Relaxed structures: ZnSe0.4375Te0.5625/MgSe on MgSe(001)

Each layer is strained to the substrate's lattice, and an alloy is one quasirandom cell.

Bulk ZnSe0.4375Te0.5625, strained in its (001) plane (7 Se, 9 Te and 16 Zn atoms), relaxed in r2SCAN+rVV10:
32
Lattice="8.3919 0 0 0 8.3919 0 0 0 11.6807" pbc="T T T"
Zn 0.013 4.194 0.544
Zn 0.096 0.005 0.622
Zn 4.186 4.084 0.639
Zn 4.09 0.106 0.72
Se 2.061 0.039 2.124
Te 6.321 0.033 2.131
Te 2.068 4.167 2.135
Te 6.325 4.163 2.143
Zn 2.093 6.393 3.511
Zn 2.001 2.01 3.62
Zn 6.297 6.302 3.654
Zn 6.403 2.088 3.757
Se 0.058 2.08 5.137
Te 4.152 2.081 5.136
Te 0.052 6.309 5.14
Te 4.143 6.31 5.138
Zn 0.104 0.104 6.604
Zn 0.11 4.09 6.575
Zn 4.086 0.004 6.712
Zn 4.079 4.192 6.681
Se 2.06 0.031 8.104
Te 6.325 0.033 8.075
Se 2.059 4.163 8.093
Te 6.323 4.164 8.077
Zn 2.01 6.289 9.4
Zn 2.077 2.1 9.498
Zn 6.411 6.307 9.569
Zn 6.293 2.084 9.668
Se 0.041 2.082 10.924
Se 4.14 2.076 10.912
Se 0.062 6.311 10.923
Te 4.161 6.309 10.923

A superlattice of the two layers (24 Mg, 33 Se, 15 Te and 24 Zn atoms), relaxed in r2SCAN:
96
Lattice="8.3919 0 0 0 8.3919 0 0 0 35.3315" pbc="T T T"
Zn 4.201 4.161 0.617
Zn 8.384 4.2 0.573
Zn 4.113 0.034 0.714
Zn 0.068 8.39 0.67
Se 2.075 0.021 2.114
Te 2.079 4.18 2.117
Te 6.305 0.016 2.17
Te 6.311 4.178 2.165
Zn 2.091 6.389 3.523
Zn 2.017 2.011 3.598
Zn 6.292 6.296 3.692
Zn 6.386 2.092 3.757
Se 0.062 2.08 5.116
Te 4.145 2.081 5.145
Te 0.055 6.307 5.152
Te 4.134 6.307 5.157
Zn 0.103 0.11 6.6
Zn 0.109 4.083 6.573
Zn 4.086 0.004 6.721
Zn 4.081 4.188 6.689
Se 2.057 0.032 8.1
Te 6.328 0.031 8.079
Se 2.058 4.162 8.089
Te 6.327 4.164 8.081
Zn 2.012 6.288 9.396
Zn 2.079 2.102 9.486
Zn 6.415 6.306 9.578
Zn 6.295 2.082 9.668
Se 0.051 2.084 10.914
Se 4.136 2.078 10.906
Se 0.071 6.311 10.92
Te 4.155 6.308 10.924
Zn 0.03 4.193 12.221
Zn 0.109 0.008 12.291
Zn 4.174 4.081 12.322
Zn 4.081 0.11 12.395
Se 2.06 0.045 13.819
Te 6.326 0.043 13.773
Te 2.065 4.164 13.835
Te 6.33 4.156 13.788
Zn 2.087 6.398 15.21
Zn 1.984 2.009 15.334
Zn 6.294 6.306 15.269
Zn 6.423 2.087 15.403
Se 0.024 2.077 16.844
Te 4.187 2.079 16.794
Te 0.011 6.315 16.8
Te 4.177 6.315 16.789
Mg 0.015 4.098 18.423
Mg 8.39 0.097 18.463
Mg 4.182 4.193 18.523
Mg 4.199 0.005 18.563
Se 6.322 4.181 19.935
Se 2.071 0.016 19.98
Se 6.323 0.016 19.98
Se 2.07 4.181 19.965
Mg 6.299 2.11 21.448
Mg 2.078 6.291 21.423
Mg 6.316 6.284 21.415
Mg 2.095 2.102 21.456
Se 4.199 2.101 22.906
Se 8.39 2.101 22.919
Se 4.199 6.291 22.869
Se 8.391 6.291 22.909
Mg 0.001 4.199 24.38
Mg 4.197 4.206 24.363
Mg 0 8.39 24.375
Mg 4.197 8.383 24.358
Se 2.103 4.198 25.835
Se 6.29 4.198 25.834
Se 2.103 8.39 25.834
Se 6.29 8.39 25.833
Mg 2.099 2.1 27.303
Mg 6.294 2.099 27.3
Mg 2.099 6.292 27.305
Mg 6.293 6.293 27.302
Se 4.198 2.103 28.767
Se 8.39 2.102 28.771
Se 4.198 6.289 28.767
Se 8.39 6.288 28.766
Mg 4.196 -0.001 30.225
Mg 4.204 4.196 30.243
Mg 8.383 4.199 30.249
Mg 8.391 8.388 30.23
Se 2.101 4.202 31.699
Se 6.29 4.202 31.733
Se 2.101 8.385 31.687
Se 6.29 8.385 31.69
Mg 2.095 2.094 33.142
Mg 6.294 2.076 33.167
Mg 2.12 6.298 33.171
Mg 6.272 6.315 33.195
Se 0.01 2.073 34.616
Se 4.182 2.07 34.62
Se 0.012 6.321 34.617
Se 4.184 6.318 34.678
